Relaxed structures from a DFT study of C on Si's site next to interstitial H in Si (Fd-3m)

They can include metastable forms, forms that only their symmetry keeps from distorting, and reference structures, such as a clean host or a free molecule. Many lattices were held, and may come from another functional. Learned potentials proposed many of the starting structures, and made any amorphous part.

A supercell with the defect (1 C, 1 H and 215 Si atoms, charge -1), relaxed in r2SCAN:
217
Lattice="16.3327 0 0 0 0 16.3327 0 -16.3327 0" pbc="T T T"
Si 0.675 -15.652 0.682
Si 6.101 -15.66 0.669
Si 11.558 -15.647 0.7
Si 3.395 -12.94 0.673
Si 8.84 -12.93 0.687
Si 14.287 -12.918 0.7
Si 0.679 -10.22 0.669
Si 6.122 -10.209 0.679
Si 11.57 -10.201 0.686
Si 3.404 -7.489 0.672
Si 8.848 -7.483 0.679
Si 14.298 -7.462 0.669
Si 0.68 -4.759 0.676
Si 6.129 -4.765 0.671
Si 11.578 -4.756 0.673
Si 3.398 -2.041 0.676
Si 8.858 -2.04 0.669
Si 14.29 -2.037 0.682
Si 4.756 -14.295 2.042
Si 15.65 -14.292 2.05
Si 2.036 -11.578 2.041
Si 7.482 -11.568 2.045
Si 15.65 -8.864 2.022
Si 4.762 -8.848 2.04
Si 10.208 -8.843 2.045
Si 2.042 -6.13 2.03
Si 7.488 -6.123 2.04
Si 12.934 -6.116 2.042
Si 4.77 -3.403 2.029
Si 10.218 -3.397 2.041
Si 15.652 -3.4 2.042
Si 2.039 -0.681 2.042
Si 7.502 -0.678 2.025
Si 12.932 -0.678 2.05
Si 10.202 -14.288 2.061
Si 12.928 -11.561 2.061
Si 3.4 -15.658 3.409
Si 8.859 -15.66 3.426
Si 14.298 -15.66 3.42
Si 0.682 -12.942 3.417
Si 6.124 -12.937 3.403
Si 11.575 -12.936 3.423
Si 3.404 -10.218 3.399
Si 8.848 -10.209 3.405
Si 14.298 -10.219 3.425
Si 0.683 -7.516 3.374
Si 6.126 -7.488 3.401
Si 11.575 -7.486 3.402
Si 3.407 -4.768 3.39
Si 8.856 -4.765 3.399
Si 14.295 -4.763 3.408
Si 0.681 -2.044 3.408
Si 6.151 -2.047 3.376
Si 11.58 -2.044 3.416
Si 15.664 -6.159 4.726
Si 4.796 -0.692 4.732
Si 2.031 -14.309 4.786
Si 7.485 -14.295 4.772
Si 12.941 -14.3 4.789
Si 4.763 -11.578 4.765
Si 10.209 -11.569 4.771
Si 15.651 -11.602 4.8
Si 2.042 -8.859 4.757
Si 7.487 -8.848 4.765
Si 12.934 -8.845 4.771
Si 4.766 -6.127 4.761
Si 10.217 -6.124 4.764
Si 2.051 -3.412 4.754
Si 7.498 -3.403 4.757
Si 12.947 -3.392 4.784
Si 10.244 -0.679 4.8
Si 15.657 -0.687 4.786
Si 6.118 -15.658 6.127
Si 3.398 -12.938 6.13
Si 8.854 -12.939 6.132
Si 0.679 -10.212 6.129
Si 6.128 -10.218 6.123
Si 11.578 -10.214 6.131
Si 3.407 -7.499 6.121
Si 8.855 -7.489 6.124
Si 14.296 -7.48 6.125
Si 0.688 -4.807 6.08
Si 6.137 -4.768 6.12
Si 11.576 -4.761 6.129
Si 3.44 -2.048 6.087
Si 8.851 -2.041 6.129
Si 0.681 -15.674 6.167
Si 11.631 -15.666 6.192
Si 14.304 -12.989 6.19
Si 14.31 -2.046 6.166
Si 15.699 -3.455 7.437
Si 2.081 -0.733 7.446
Si 4.741 -14.309 7.497
Si 10.22 -14.297 7.497
Si 2.038 -11.573 7.49
Si 7.486 -11.578 7.491
Si 12.936 -11.579 7.497
Si 4.771 -8.859 7.485
Si 10.216 -8.847 7.49
Si 15.653 -8.844 7.488
Si 2.052 -6.132 7.475
Si 7.497 -6.13 7.486
Si 12.947 -6.105 7.495
Si 4.774 -3.412 7.476
Si 10.214 -3.399 7.489
Si 7.485 -0.681 7.489
Si 15.643 -14.378 7.6
Si 13.023 -0.673 7.604
Si 0.838 -2.222 8.69
Si 3.361 -15.674 8.846
Si 6.11 -12.942 8.845
Si 3.398 -10.212 8.848
Si 8.858 -10.22 8.849
Si 0.682 -7.48 8.845
Si 6.154 -7.516 8.844
Si 11.579 -7.473 8.844
Si 3.448 -4.807 8.839
Si 8.851 -4.759 8.848
Si 14.31 -4.727 8.843
Si 6.12 -2.044 8.846
Si 8.845 -15.652 8.852
Si 0.674 -12.933 8.853
Si 11.569 -12.931 8.86
Si 14.29 -10.206 8.852
Si 11.572 -2.035 8.852
Si 14.363 -15.721 9.143
H 16.015 -1.03 9.845
Si 1.927 -14.378 10.216
Si 7.477 -14.292 10.21
Si 4.727 -11.602 10.209
Si 10.21 -11.57 10.216
Si 15.642 -11.569 10.218
Si 7.505 -8.864 10.21
Si 2.039 -8.844 10.207
Si 12.931 -8.838 10.209
Si 4.802 -6.159 10.196
Si 10.244 -6.086 10.208
Si 15.659 -6.103 10.201
Si 2.09 -3.455 10.161
Si 7.485 -3.4 10.208
Si 13.024 -3.283 10.21
Si 4.741 -0.687 10.203
Si 10.21 -0.67 10.217
Si 12.91 -14.27 10.256
C 15.355 -0.369 10.505
Si 0.384 -15.721 11.496
Si 3.361 -2.046 11.55
Si 14.369 -1.746 11.49
Si 6.107 -15.66 11.562
Si 11.533 -15.621 11.6
Si 3.337 -12.989 11.556
Si 8.827 -12.918 11.573
Si 14.259 -12.894 11.601
Si 0.675 -10.206 11.57
Si 6.102 -10.219 11.562
Si 11.556 -10.187 11.574
Si 3.402 -7.48 11.564
Si 8.858 -7.462 11.562
Si 14.298 -7.47 11.561
Si 6.119 -4.763 11.565
Si 0.684 -4.727 11.55
Si 11.631 -4.696 11.553
Si 8.845 -2.036 11.57
Si 15.649 -3.283 12.835
Si 1.923 -0.673 12.837
Si 4.737 -14.3 12.919
Si 2.03 -11.58 12.924
Si 7.466 -11.561 12.932
Si 4.756 -8.845 12.926
Si 10.202 -8.825 12.932
Si 15.651 -8.838 12.928
Si 2.032 -6.105 12.913
Si 7.485 -6.116 12.926
Si 12.942 -6.096 12.918
Si 4.743 -3.392 12.913
Si 10.221 -3.391 12.923
Si 7.478 -0.678 12.928
Si 12.913 -0.634 12.947
Si 10.175 -14.269 12.95
Si 15.604 -14.27 12.95
Si 12.909 -11.533 12.951
Si 3.335 -15.666 14.229
Si 14.307 -4.696 14.229
Si 8.827 -15.647 14.302
Si 14.26 -15.622 14.326
Si 0.667 -12.931 14.291
Si 6.104 -12.936 14.285
Si 11.556 -12.916 14.304
Si 3.396 -10.214 14.282
Si 8.841 -10.201 14.29
Si 14.286 -10.187 14.304
Si 0.683 -7.473 14.281
Si 6.125 -7.486 14.285
Si 11.576 -7.463 14.284
Si 3.399 -4.76 14.284
Si 8.854 -4.757 14.282
Si 0.675 -2.035 14.288
Si 6.111 -2.044 14.28
Si 11.572 -2.029 14.288
Si 2.03 -14.297 15.64
Si 2.037 -8.847 15.644
Si 4.764 -6.124 15.643
Si 15.652 -6.086 15.616
Si 2.038 -3.399 15.646
Si 7.487 -3.397 15.642
Si 12.937 -3.391 15.639
Si 4.727 -0.679 15.616
Si 10.211 -0.67 15.649
Si 15.643 -0.67 15.65
Si 7.466 -14.288 15.658
Si 12.91 -14.269 15.685
Si 4.756 -11.57 15.651
Si 10.199 -11.558 15.661
Si 15.644 -11.57 15.65
Si 7.483 -8.843 15.652
Si 12.927 -8.825 15.658
Si 10.209 -6.116 15.651
